Relaxed structures from a DFT study of an adlayer of N(CH3)2 on Si-terminated CoSi2(111)

They can include metastable forms and reference structures, such as a clean host or a free molecule. Learned potentials proposed many of the starting structures, and made any amorphous part.

A slab (C14Co36H42N7Si72), relaxed in rev-vdW-DF2 with the first 54 atoms held:
171
Lattice="11.3475 0 0 -5.6737 9.8272 0 0 0 30" pbc="T T F"
Si 0 2.184 6
Si 3.783 2.184 6
Si 7.565 2.184 6
Si -1.891 5.46 6
Si 1.891 5.46 6
Si 5.674 5.46 6
Si -3.782 8.735 6
Si 0 8.735 6
Si 3.783 8.735 6
Co 1.891 1.092 6.772
Co 5.674 1.092 6.772
Co 9.456 1.092 6.772
Co 0 4.368 6.772
Co 3.783 4.368 6.772
Co 7.565 4.368 6.772
Co -1.891 7.643 6.772
Co 1.891 7.643 6.772
Co 5.674 7.643 6.772
Si 0 0 7.544
Si 3.783 0 7.544
Si 7.565 0 7.544
Si -1.891 3.276 7.544
Si 1.891 3.276 7.544
Si 5.674 3.276 7.544
Si -3.783 6.552 7.544
Si 0 6.552 7.544
Si 3.783 6.552 7.544
Si 1.891 1.092 9.088
Si 5.674 1.092 9.088
Si 9.456 1.092 9.088
Si 0 4.368 9.088
Si 3.783 4.368 9.088
Si 7.565 4.368 9.088
Si -1.891 7.643 9.088
Si 1.891 7.643 9.088
Si 5.674 7.643 9.088
Co 0 0 9.861
Co 3.783 0 9.861
Co 7.565 0 9.861
Co -1.891 3.276 9.861
Co 1.891 3.276 9.861
Co 5.674 3.276 9.861
Co -3.783 6.552 9.861
Co 0 6.552 9.861
Co 3.783 6.552 9.861
Si 0 2.184 10.633
Si 3.783 2.184 10.633
Si 7.565 2.184 10.633
Si -1.891 5.46 10.633
Si 1.891 5.46 10.633
Si 5.674 5.46 10.633
Si -3.782 8.735 10.633
Si 0 8.735 10.633
Si 3.783 8.735 10.633
Si 3.795 0.003 12.136
Si -1.844 3.254 12.14
Si 1.909 3.269 12.148
Si 5.689 3.261 12.128
Si 0.031 6.533 12.139
Si 3.791 6.526 12.137
Si -3.768 6.551 12.133
Si -5.656 9.823 12.146
Si 1.92 9.799 12.142
Co 3.807 2.187 13.039
Co 7.612 2.154 12.984
Co -1.857 5.448 12.985
Co 5.694 5.432 13.004
Co -3.761 8.736 13.03
Co 0.014 8.725 13.013
Co 3.794 8.703 13.021
Co 0.036 2.173 13.056
Co 1.905 5.444 13.052
Si 5.683 1.101 13.506
Si 7.589 4.356 13.469
Si -1.885 7.639 13.515
Si 5.673 7.636 13.509
Si 1.908 1.106 13.571
Si 9.48 1.071 13.556
Si -0.009 4.365 13.59
Si 3.774 4.369 13.568
Si 1.878 7.63 13.563
Si 6.934 2.633 15.201
Si 4.932 5.84 15.237
Si -2.55 5.858 15.205
Si -0.766 9.17 15.233
Si -0.681 2.559 15.346
Si 3.087 2.64 15.319
Si 1.138 5.853 15.326
Si 3.069 9.066 15.268
Si -4.514 9.197 15.265
Co 6.851 4.806 15.532
Co 4.988 1.584 15.605
Co 4.951 8.04 15.606
Co -2.637 8.082 15.614
Co 1.209 1.512 15.701
Co 8.759 1.451 15.661
Co -0.755 4.743 15.716
Co 3.042 4.836 15.704
Co 1.088 8.04 15.662
Si 6.823 0.417 16.239
Si 6.864 6.955 16.226
Si 10.583 0.393 16.745
Si 3.101 0.493 16.67
Si 1.187 3.722 16.675
Si 5.024 3.731 16.684
Si 8.701 3.661 16.668
Si -0.861 6.971 16.728
Si 3 6.974 16.773
H 5.345 6.188 18.2
H -4.332 8.933 18.186
H 8.088 1.243 18.278
H 6.957 5.463 18.316
H 1.179 8.635 18.275
N 3.482 0.567 18.389
H 5.583 0.776 18.419
H 6.628 2.222 18.37
N 8.44 3.304 18.376
N 1.198 3.719 18.4
N 5.322 4.099 18.396
H -3.155 7.498 18.4
H 5.639 7.843 18.426
H 2.75 9.443 18.433
N 10.842 0.079 18.479
N -1.153 6.899 18.483
N 2.823 7.338 18.512
H -0.685 2.843 18.619
H 3.074 4.566 18.63
H -0.658 8.95 18.627
C 7.656 2.138 18.728
C 5.922 5.388 18.681
C 6.074 8.8 18.734
C 2.147 8.6 18.783
C 4.79 0.164 18.875
H 1.592 1.192 18.993
H 0.82 6.384 18.976
C -2.375 7.314 19.144
C 0.146 3.212 19.223
C 2.229 4.241 19.238
H -1.965 4.946 19.206
C 2.539 0.876 19.439
H 4.501 2.439 19.354
C 8.716 4.143 19.518
C -0.119 6.656 19.466
H 9.664 1.452 19.574
C 5.047 3.347 19.606
H 3.902 5.901 19.636
C 10.247 0.547 19.721
C 3.476 6.891 19.735
H -2.22 8.229 19.737
H 7.64 2.001 19.822
H 5.923 5.582 19.765
H -5.033 8.742 19.807
H 0.521 2.418 19.884
H 2.552 3.468 19.95
H -0.211 4.006 19.891
H 1.85 5.07 19.853
H -2.731 6.549 19.853
H 1.976 8.723 19.864
H 4.848 0.29 19.968
H 7.804 4.573 19.964
H 2.354 0.013 20.105
H 2.913 1.683 20.092
H 5.965 3.071 20.148
H 0.053 7.554 20.094
H 4.276 7.573 20.066
H -0.418 5.854 20.166
H 3.922 9.62 20.189
H 9.204 3.561 20.321
H 4.442 3.938 20.313
H -0.307 0.772 20.456
H 2.73 6.851 20.552

A slab (C14Co36H42N7Si72), relaxed in rev-vdW-DF2 with the first 54 atoms held:
171
Lattice="11.3475 0 0 -5.6737 9.8272 0 0 0 30" pbc="T T F"
Si 0 2.184 6
Si 3.783 2.184 6
Si 7.565 2.184 6
Si -1.891 5.46 6
Si 1.891 5.46 6
Si 5.674 5.46 6
Si -3.782 8.735 6
Si 0 8.735 6
Si 3.783 8.735 6
Co 1.891 1.092 6.772
Co 5.674 1.092 6.772
Co 9.456 1.092 6.772
Co 0 4.368 6.772
Co 3.783 4.368 6.772
Co 7.565 4.368 6.772
Co -1.891 7.643 6.772
Co 1.891 7.643 6.772
Co 5.674 7.643 6.772
Si 0 0 7.544
Si 3.783 0 7.544
Si 7.565 0 7.544
Si -1.891 3.276 7.544
Si 1.891 3.276 7.544
Si 5.674 3.276 7.544
Si -3.783 6.552 7.544
Si 0 6.552 7.544
Si 3.783 6.552 7.544
Si 1.891 1.092 9.088
Si 5.674 1.092 9.088
Si 9.456 1.092 9.088
Si 0 4.368 9.088
Si 3.783 4.368 9.088
Si 7.565 4.368 9.088
Si -1.891 7.643 9.088
Si 1.891 7.643 9.088
Si 5.674 7.643 9.088
Co 0 0 9.861
Co 3.783 0 9.861
Co 7.565 0 9.861
Co -1.891 3.276 9.861
Co 1.891 3.276 9.861
Co 5.674 3.276 9.861
Co -3.783 6.552 9.861
Co 0 6.552 9.861
Co 3.783 6.552 9.861
Si 0 2.184 10.633
Si 3.783 2.184 10.633
Si 7.565 2.184 10.633
Si -1.891 5.46 10.633
Si 1.891 5.46 10.633
Si 5.674 5.46 10.633
Si -3.782 8.735 10.633
Si 0 8.735 10.633
Si 3.783 8.735 10.633
Si 3.795 0.003 12.136
Si -1.844 3.255 12.14
Si 1.909 3.269 12.148
Si 5.689 3.261 12.128
Si 0.031 6.533 12.139
Si 3.791 6.527 12.137
Si -3.768 6.551 12.134
Si -5.655 9.823 12.146
Si 1.92 9.799 12.142
Co 3.808 2.187 13.039
Co 7.612 2.154 12.984
Co -1.857 5.449 12.985
Co 5.694 5.432 13.004
Co -3.761 8.736 13.03
Co 0.014 8.725 13.013
Co 3.795 8.703 13.021
Co 0.036 2.173 13.056
Co 1.906 5.444 13.051
Si 5.683 1.101 13.506
Si 7.589 4.356 13.469
Si -1.885 7.639 13.516
Si 5.673 7.636 13.509
Si 1.908 1.106 13.571
Si 9.48 1.072 13.556
Si -0.009 4.365 13.59
Si 3.775 4.37 13.568
Si 1.878 7.63 13.563
Si 6.934 2.633 15.201
Si 4.933 5.84 15.237
Si -2.55 5.858 15.205
Si -0.766 9.17 15.234
Si -0.681 2.559 15.345
Si 3.088 2.64 15.318
Si 1.138 5.853 15.325
Si 3.069 9.066 15.268
Si -4.513 9.197 15.265
Co 6.851 4.806 15.532
Co 4.989 1.585 15.605
Co 4.951 8.041 15.607
Co -2.637 8.083 15.615
Co 1.209 1.512 15.701
Co 8.76 1.451 15.661
Co -0.754 4.743 15.715
Co 3.042 4.836 15.704
Co 1.088 8.04 15.662
Si 6.824 0.418 16.239
Si 6.864 6.956 16.226
Si 10.582 0.393 16.746
Si 3.102 0.493 16.67
Si 1.187 3.722 16.675
Si 5.025 3.732 16.684
Si 8.702 3.661 16.668
Si -0.86 6.97 16.729
Si 3 6.974 16.773
H 5.346 6.19 18.201
H -4.334 8.933 18.187
H 8.088 1.242 18.277
H 6.958 5.464 18.314
H 1.177 8.63 18.275
N 3.483 0.569 18.389
H 5.585 0.774 18.416
H 6.629 2.222 18.369
N 8.442 3.304 18.376
N 1.198 3.719 18.401
N 5.324 4.1 18.397
H -3.149 7.514 18.402
H 5.637 7.844 18.428
H 2.747 9.441 18.43
N 10.84 0.08 18.479
N -1.151 6.9 18.485
N 2.823 7.337 18.512
H -0.685 2.842 18.618
H 3.074 4.567 18.63
H -0.658 8.95 18.628
C 7.656 2.138 18.728
C 5.924 5.389 18.681
C 6.072 8.801 18.735
C 2.146 8.598 18.782
C 4.792 0.165 18.874
H 1.593 1.19 18.995
H 0.821 6.381 18.976
C -2.373 7.315 19.146
C 0.147 3.21 19.223
C 2.23 4.239 19.238
H -1.964 4.946 19.208
C 2.54 0.875 19.44
H 4.503 2.441 19.355
C 8.716 4.141 19.519
C -0.118 6.653 19.468
H 9.662 1.454 19.574
C 5.05 3.349 19.607
H 3.903 5.9 19.636
C 10.243 0.548 19.721
C 3.475 6.89 19.734
H -2.213 8.224 19.749
H 7.64 2 19.821
H 5.926 5.584 19.765
H -2.738 6.547 19.845
H -5.035 8.743 19.808
H 0.522 2.413 19.881
H 2.555 3.465 19.948
H -0.21 4.002 19.894
H 1.851 5.067 19.855
H 1.975 8.722 19.863
H 4.851 0.294 19.967
H 7.804 4.571 19.964
H 2.356 0.01 20.103
H 2.914 1.681 20.094
H 5.967 3.073 20.149
H 0.055 7.549 20.097
H 4.275 7.573 20.066
H -0.418 5.849 20.165
H 3.917 9.621 20.188
H 9.205 3.56 20.322
H 4.443 3.939 20.313
H -0.311 0.771 20.457
H 2.73 6.849 20.552

A slab (C16Co36H48N8Si72), relaxed in rev-vdW-DF2 with the first 54 atoms held:
180
Lattice="11.3475 0 0 -5.6737 9.8272 0 0 0 30" pbc="T T F"
Si 0 2.184 6
Si 3.783 2.184 6
Si 7.565 2.184 6
Si -1.891 5.46 6
Si 1.891 5.46 6
Si 5.674 5.46 6
Si -3.782 8.735 6
Si 0 8.735 6
Si 3.783 8.735 6
Co 1.891 1.092 6.772
Co 5.674 1.092 6.772
Co 9.456 1.092 6.772
Co 0 4.368 6.772
Co 3.783 4.368 6.772
Co 7.565 4.368 6.772
Co -1.891 7.643 6.772
Co 1.891 7.643 6.772
Co 5.674 7.643 6.772
Si 0 0 7.544
Si 3.783 0 7.544
Si 7.565 0 7.544
Si -1.891 3.276 7.544
Si 1.891 3.276 7.544
Si 5.674 3.276 7.544
Si -3.783 6.552 7.544
Si 0 6.552 7.544
Si 3.783 6.552 7.544
Si 1.891 1.092 9.088
Si 5.674 1.092 9.088
Si 9.456 1.092 9.088
Si 0 4.368 9.088
Si 3.783 4.368 9.088
Si 7.565 4.368 9.088
Si -1.891 7.643 9.088
Si 1.891 7.643 9.088
Si 5.674 7.643 9.088
Co 0 0 9.861
Co 3.783 0 9.861
Co 7.565 0 9.861
Co -1.891 3.276 9.861
Co 1.891 3.276 9.861
Co 5.674 3.276 9.861
Co -3.783 6.552 9.861
Co 0 6.552 9.861
Co 3.783 6.552 9.861
Si 0 2.184 10.633
Si 3.783 2.184 10.633
Si 7.565 2.184 10.633
Si -1.891 5.46 10.633
Si 1.891 5.46 10.633
Si 5.674 5.46 10.633
Si -3.782 8.735 10.633
Si 0 8.735 10.633
Si 3.783 8.735 10.633
Si -1.856 3.295 12.18
Si 1.897 3.28 12.171
Si 5.694 3.273 12.176
Si -3.742 6.52 12.176
Si 3.804 6.532 12.179
Si 0.011 6.566 12.207
Si -5.651 9.798 12.178
Si -1.857 9.79 12.18
Si 1.882 9.789 12.178
Co 0.031 2.173 12.929
Co 3.776 2.18 12.91
Co 7.588 2.188 12.911
Co 5.72 5.435 12.933
Co -3.749 8.709 12.91
Co -1.875 5.464 12.999
Co 1.902 5.458 12.966
Co 3.778 8.723 12.967
Co -0.003 8.74 13.151
Si 9.469 1.109 13.542
Si 1.911 1.074 13.639
Si 5.686 1.145 13.566
Si 3.8 4.367 13.637
Si 5.686 7.617 13.638
Si 0.008 4.357 13.706
Si 1.9 7.615 13.716
Si 7.603 4.338 13.769
Si -1.899 7.614 13.776
Si 3.731 2.12 15.229
Si 7.637 2.135 15.247
Si 5.724 5.415 15.24
Si -3.768 8.673 15.162
Si 0.063 2.143 15.253
Si 1.885 5.358 15.343
Si 3.756 8.543 15.307
Si -1.891 5.419 15.364
Si -0.112 8.54 15.554
Co 5.686 0.978 15.791
Co 9.493 0.961 15.754
Co 1.95 0.98 15.946
Co 3.799 4.321 15.892
Co 5.702 7.538 15.942
Co -0.005 4.25 15.99
Co 1.878 7.517 15.997
Co 7.61 4.258 16.123
Co -2.109 7.6 16.132
Si 5.641 3.156 16.303
Si 5.705 9.728 16.3
Si 1.91 9.733 16.617
Si -0.044 6.353 16.849
Si 9.521 3.049 16.859
Si 1.938 3.238 16.859
Si 3.915 6.516 16.913
Si 3.865 0.163 17.03
Si 7.252 7.028 17.452
N 7.427 5.258 17.894
H 0.227 1.614 18.126
H 7.616 2.407 18.182
N 7.624 0.312 18.328
H 10.157 0.562 18.335
H 6.028 1.683 18.345
H 5.393 4.951 18.269
H 1.838 5.575 18.316
H 0.078 8.665 18.335
H -1.923 4.713 18.369
H 4.32 2.772 18.548
H -5.015 9.557 18.473
N 9.793 2.611 18.627
N 2.268 3.23 18.608
H -2.284 6.385 18.565
N -0.224 6.618 18.576
C -0.691 1.463 18.714
C 7.072 1.595 18.68
C 6.352 4.718 18.729
C -2.71 5.384 18.696
N 3.711 6.426 18.7
N 3.917 0.511 18.804
H 1.867 0.89 18.756
H 6.432 3.635 18.828
H 5.041 8.41 18.756
H 3.043 8.5 18.96
C 3.61 3.364 19.135
H 3.937 4.403 19.122
C 2.37 6.117 19.095
N -4.329 7.703 19.114
C -0.306 7.946 19.064
C 6.013 8.744 19.13
H 0.307 3.37 19.229
H -1.346 8.196 19.311
H 1.829 7.028 19.358
C 2.581 9.395 19.389
C 2.635 0.583 19.458
H -0.453 4.738 19.455
H 5.835 0.182 19.711
C 1.292 3.256 19.666
H 6.38 5.131 19.745
H -2.927 5.228 19.749
C -0.34 5.773 19.733
H -0.385 1.29 19.753
H 7.109 1.749 19.763
H 5.469 6.768 19.827
H 9.039 0.136 19.91
C 4.838 0.518 19.942
H -3.27 9.45 19.918
C 9.268 2.892 19.966
H 8.318 3.42 19.967
H 2.413 5.488 19.991
C 4.414 6.607 19.963
H 0.287 8.029 19.991
H 5.882 9.152 20.144
H 3.637 3.013 20.179
H 1.861 9.085 20.17
H 2.684 1.309 20.278
H 1.291 2.338 20.273
H -1.203 6.079 20.348
H 4.905 1.531 20.372
H 1.478 4.074 20.374
H 0.527 5.886 20.401
C -3.799 7.388 20.442
H 9.099 1.952 20.514
H -2.703 7.344 20.467
H 3.98 7.449 20.537
H -1.362 3.476 20.577
H 4.277 5.703 20.589
H -1.232 9.691 20.741
H 7.172 6.433 20.861
H -4.103 8.168 21.158

A slab (C16Co36H48N8Si72), relaxed in rev-vdW-DF2 with the first 54 atoms held:
180
Lattice="11.3475 0 0 -5.6737 9.8272 0 0 0 30" pbc="T T F"
Si 0 2.184 6
Si 3.783 2.184 6
Si 7.565 2.184 6
Si -1.891 5.46 6
Si 1.891 5.46 6
Si 5.674 5.46 6
Si -3.782 8.735 6
Si 0 8.735 6
Si 3.783 8.735 6
Co 1.891 1.092 6.772
Co 5.674 1.092 6.772
Co 9.456 1.092 6.772
Co 0 4.368 6.772
Co 3.783 4.368 6.772
Co 7.565 4.368 6.772
Co -1.891 7.643 6.772
Co 1.891 7.643 6.772
Co 5.674 7.643 6.772
Si 0 0 7.544
Si 3.783 0 7.544
Si 7.565 0 7.544
Si -1.891 3.276 7.544
Si 1.891 3.276 7.544
Si 5.674 3.276 7.544
Si -3.783 6.552 7.544
Si 0 6.552 7.544
Si 3.783 6.552 7.544
Si 1.891 1.092 9.088
Si 5.674 1.092 9.088
Si 9.456 1.092 9.088
Si 0 4.368 9.088
Si 3.783 4.368 9.088
Si 7.565 4.368 9.088
Si -1.891 7.643 9.088
Si 1.891 7.643 9.088
Si 5.674 7.643 9.088
Co 0 0 9.861
Co 3.783 0 9.861
Co 7.565 0 9.861
Co -1.891 3.276 9.861
Co 1.891 3.276 9.861
Co 5.674 3.276 9.861
Co -3.783 6.552 9.861
Co 0 6.552 9.861
Co 3.783 6.552 9.861
Si 0 2.184 10.633
Si 3.783 2.184 10.633
Si 7.565 2.184 10.633
Si -1.891 5.46 10.633
Si 1.891 5.46 10.633
Si 5.674 5.46 10.633
Si -3.782 8.735 10.633
Si 0 8.735 10.633
Si 3.783 8.735 10.633
Si 3.822 0 12.14
Si 5.705 3.261 12.146
Si -3.753 6.523 12.145
Si -0.014 0.046 12.173
Si -1.806 3.255 12.191
Si 1.884 3.282 12.205
Si 0.054 6.494 12.194
Si 3.717 6.555 12.193
Si 1.965 9.805 12.182
Co 7.638 2.195 12.903
Co -1.863 5.432 12.902
Co 5.664 5.44 12.892
Co -3.741 8.737 12.875
Co 0.036 8.703 12.903
Co 3.85 2.161 13.015
Co 3.816 8.753 13.121
Co 0.014 2.181 13.193
Co 1.859 5.421 13.234
Si 5.726 7.619 13.436
Si 5.765 1.071 13.503
Si 1.941 1.071 13.563
Si 3.804 4.355 13.592
Si 7.546 4.377 13.608
Si -1.883 7.625 13.579
Si 1.864 7.656 13.716
Si 9.402 1.135 13.841
Si -0.098 4.392 13.911
Si 7.367 2.399 15.221
Si -2.106 5.561 15.158
Si 5.333 5.574 15.236
Si -4.02 8.93 15.178
Si -0.348 8.899 15.203
Si 3.402 2.427 15.333
Si 3.425 8.951 15.418
Si -0.404 2.351 15.5
Si 1.377 5.581 15.624
Co 5.343 7.853 15.585
Co 5.314 1.35 15.653
Co 1.522 1.225 15.787
Co 3.38 4.623 15.793
Co -2.176 7.76 15.837
Co 7.238 4.566 15.864
Co 1.511 7.841 15.966
Si 7.209 6.771 16.187
Co 9.1 1.266 16.304
Co -0.495 4.476 16.292
Si 7.104 0.26 16.398
Si 3.478 0.203 16.622
Si 5.356 3.504 16.741
Si 3.511 6.815 16.73
Si 1.58 3.266 16.819
Si 11.072 0.074 16.854
Si -0.365 6.86 17.007
H 7.803 4.441 17.647
H -2.494 5.894 17.746
Si 9.058 2.387 18.13
N -1.516 4.034 18.092
H -3.851 8.286 18.146
C -2.672 4.909 18.183
N 3.848 0.022 18.341
H 1.939 5.445 18.332
H 6.031 7.298 18.28
H 1.872 8.573 18.311
H 5.762 0.903 18.422
H 0.078 8.957 18.352
N 1.912 3.361 18.545
N 5.412 3.591 18.529
H 3.517 4.703 18.49
N 3.529 7.291 18.456
H 3.405 9.415 18.474
N 5.742 9.387 18.541
C 6.543 8.188 18.685
H 3.952 2.133 18.764
C 2.488 4.648 18.843
N -0.46 6.915 18.828
C 2.86 8.519 18.791
C -0.447 9.825 18.756
H -2.492 7.447 18.93
H 1.99 0.567 19.039
H 0.282 4.597 19.009
H 6.476 5.378 18.966
H 8.371 5.038 19.22
H 7.448 0.528 19.346
C -0.68 4.206 19.288
H 1.578 6.786 19.345
C 2.927 0.183 19.433
C 4.618 2.74 19.372
C 6.176 4.433 19.428
H 4.595 5.791 19.412
H 0.858 1.888 19.592
C 4.115 6.724 19.646
C -1.652 7.22 19.581
H 10.421 1.003 19.714
H -4.577 7.995 19.744
C 10.977 0.065 19.828
N 8.489 2.285 19.812
C 1.552 2.7 19.773
H -0.559 3.244 19.776
H 7.047 3.887 19.796
C 0.61 6.921 19.805
H 2.446 4.831 19.924
H 2.711 8.549 19.876
H -0.387 9.772 19.852
H 5.246 2.104 20.014
H -1.131 4.88 20.013
H -2.962 9.087 19.983
H 4.025 3.357 20.066
H 4.865 7.372 20.117
H 3.342 0.867 20.185
C 7.74 1.109 20.214
H -1.456 8.075 20.242
H 2.424 2.317 20.308
H 5.569 4.665 20.321
H -1.939 6.4 20.275
H 3.346 6.538 20.424
H 0.612 7.878 20.364
H 4.641 9.196 20.364
H 0.488 0.249 20.502
H 1.092 3.408 20.484
H 0.463 6.123 20.563
H 6.827 1.411 20.753
H 8.332 0.476 20.902
H 8.866 4.099 20.922
C 8.775 3.02 21.053
H 9.697 2.65 21.543
H 7.941 2.855 21.755

A slab (C16Co36H48N8Si72), relaxed in rev-vdW-DF2 with the first 54 atoms held:
180
Lattice="11.3475 0 0 -5.6737 9.8272 0 0 0 30" pbc="T T F"
Si 0 2.184 6
Si 3.783 2.184 6
Si 7.565 2.184 6
Si -1.891 5.46 6
Si 1.891 5.46 6
Si 5.674 5.46 6
Si -3.782 8.735 6
Si 0 8.735 6
Si 3.783 8.735 6
Co 1.891 1.092 6.772
Co 5.674 1.092 6.772
Co 9.456 1.092 6.772
Co 0 4.368 6.772
Co 3.783 4.368 6.772
Co 7.565 4.368 6.772
Co -1.891 7.643 6.772
Co 1.891 7.643 6.772
Co 5.674 7.643 6.772
Si 0 0 7.544
Si 3.783 0 7.544
Si 7.565 0 7.544
Si -1.891 3.276 7.544
Si 1.891 3.276 7.544
Si 5.674 3.276 7.544
Si -3.783 6.552 7.544
Si 0 6.552 7.544
Si 3.783 6.552 7.544
Si 1.891 1.092 9.088
Si 5.674 1.092 9.088
Si 9.456 1.092 9.088
Si 0 4.368 9.088
Si 3.783 4.368 9.088
Si 7.565 4.368 9.088
Si -1.891 7.643 9.088
Si 1.891 7.643 9.088
Si 5.674 7.643 9.088
Co 0 0 9.861
Co 3.783 0 9.861
Co 7.565 0 9.861
Co -1.891 3.276 9.861
Co 1.891 3.276 9.861
Co 5.674 3.276 9.861
Co -3.783 6.552 9.861
Co 0 6.552 9.861
Co 3.783 6.552 9.861
Si 0 2.184 10.633
Si 3.783 2.184 10.633
Si 7.565 2.184 10.633
Si -1.891 5.46 10.633
Si 1.891 5.46 10.633
Si 5.674 5.46 10.633
Si -3.782 8.735 10.633
Si 0 8.735 10.633
Si 3.783 8.735 10.633
Si 1.933 3.314 12.143
Si -1.904 3.323 12.162
Si 5.696 3.318 12.168
Si -3.759 6.59 12.202
Si 0.015 6.573 12.196
Si 3.814 6.579 12.188
Si -1.878 9.754 12.19
Si 1.884 9.763 12.19
Si 5.704 9.765 12.162
Co 0.016 2.206 12.821
Co 3.813 2.187 12.903
Co 7.554 2.195 12.914
Co 1.916 5.484 12.911
Co -1.879 5.49 12.953
Co 5.699 5.502 12.993
Co 3.827 8.743 13.103
Co -3.78 8.711 13.24
Co -0.014 8.701 13.151
Si 1.898 1.141 13.439
Si 9.468 1.152 13.458
Si 5.686 1.112 13.582
Si 0.028 4.356 13.646
Si 3.82 4.363 13.643
Si 7.551 4.37 13.737
Si 1.923 7.6 13.796
Si -1.899 7.58 13.911
Si 5.676 7.566 13.893
Si 0.013 2.006 15.044
Si 3.869 1.926 15.224
Si 7.505 2.077 15.246
Si -1.857 5.303 15.222
Si 2.009 5.273 15.191
Si 5.641 5.383 15.446
Si 3.813 8.447 15.399
Si 0.03 8.459 15.459
Co 1.916 0.733 15.602
Si -3.799 8.284 15.557
Co 9.455 0.87 15.66
Co 5.715 0.834 15.838
Co 0.036 4.139 15.949
Co 3.795 4.067 15.875
Co 7.609 4.295 16.057
Co 2.002 7.37 16.148
Si 1.903 2.866 16.325
Si 9.443 3.04 16.343
Co -1.994 7.277 16.441
Si 5.696 9.724 16.414
Si 0.096 6.273 16.512
Co 5.551 7.385 16.647
Si 5.658 2.983 16.833
Si -1.913 9.625 16.8
Si 1.931 9.636 16.791
Si 7.416 6.145 17.528
Si 3.549 6.84 17.713
N 0.976 3.498 17.755
H -0.172 1.789 18.071
H 7.56 2.368 18.08
H 2.839 4.387 18.074
N -0.655 6.746 18.056
N 5.674 9.021 18.052
H 1.915 1.377 18.269
H 9.18 1.741 18.346
H 3.414 2.338 18.309
H -1.484 4.888 18.429
H -3.644 8.581 18.353
H -0.063 8.764 18.39
H 3.719 9.599 18.352
N 3.646 0.253 18.536
N 7.611 0.33 18.528
C 1.828 4.396 18.513
H 4.997 5.023 18.476
H 1.49 5.432 18.46
C 0.131 2.686 18.621
N 5.451 2.993 18.6
H 1.191 7.557 18.576
C 2.896 1.472 18.742
C 8.131 1.66 18.678
H 8.057 3.86 18.699
C 0.132 7.752 18.757
H -0.775 3.217 18.935
C -4.532 8.876 18.906
C 4.619 9.455 18.931
C -0.966 5.674 18.976
H 5.716 1.026 19.233
C 4.998 4.205 19.204
N 7.647 5.778 19.349
H 10.574 0.568 19.432
H -0.064 5.254 19.438
H 0.67 2.381 19.535
N 3.444 6.642 19.54
H -4.375 9.813 19.454
C 5.542 2.01 19.649
H 1.893 4.067 19.558
H 3.988 4.083 19.633
C 7.983 4.402 19.638
H 6.558 8.127 19.644
H -2.024 8.225 19.553
H 8.096 1.97 19.726
H 5.534 6.698 19.688
H 2.29 8.448 19.727
H 4.442 8.733 19.717
H 2.748 1.67 19.815
H -1.583 6.069 19.779
H -0.076 7.701 19.828
C -1.935 9.296 19.756
C 1.976 9.48 19.821
H 5.648 4.477 20.039
H 4.615 2.013 20.247
H -2.405 4.31 20.189
H 1.392 6.354 20.15
H 7.239 3.924 20.292
C 4.657 6.703 20.336
H -1 9.476 20.314
H 6.341 2.264 20.372
H 1.009 9.529 20.351
H -2.747 9.568 20.449
H 8.382 0.146 20.481
C 2.402 6.388 20.541
C -3.646 6.422 20.665
H -3.705 7.507 20.671
H 4.714 5.839 21.019
H 4.672 7.592 21
H 2.607 5.432 21.061
H -2.694 6.162 21.176
H 6.907 6.024 21.326
H 2.431 7.175 21.322
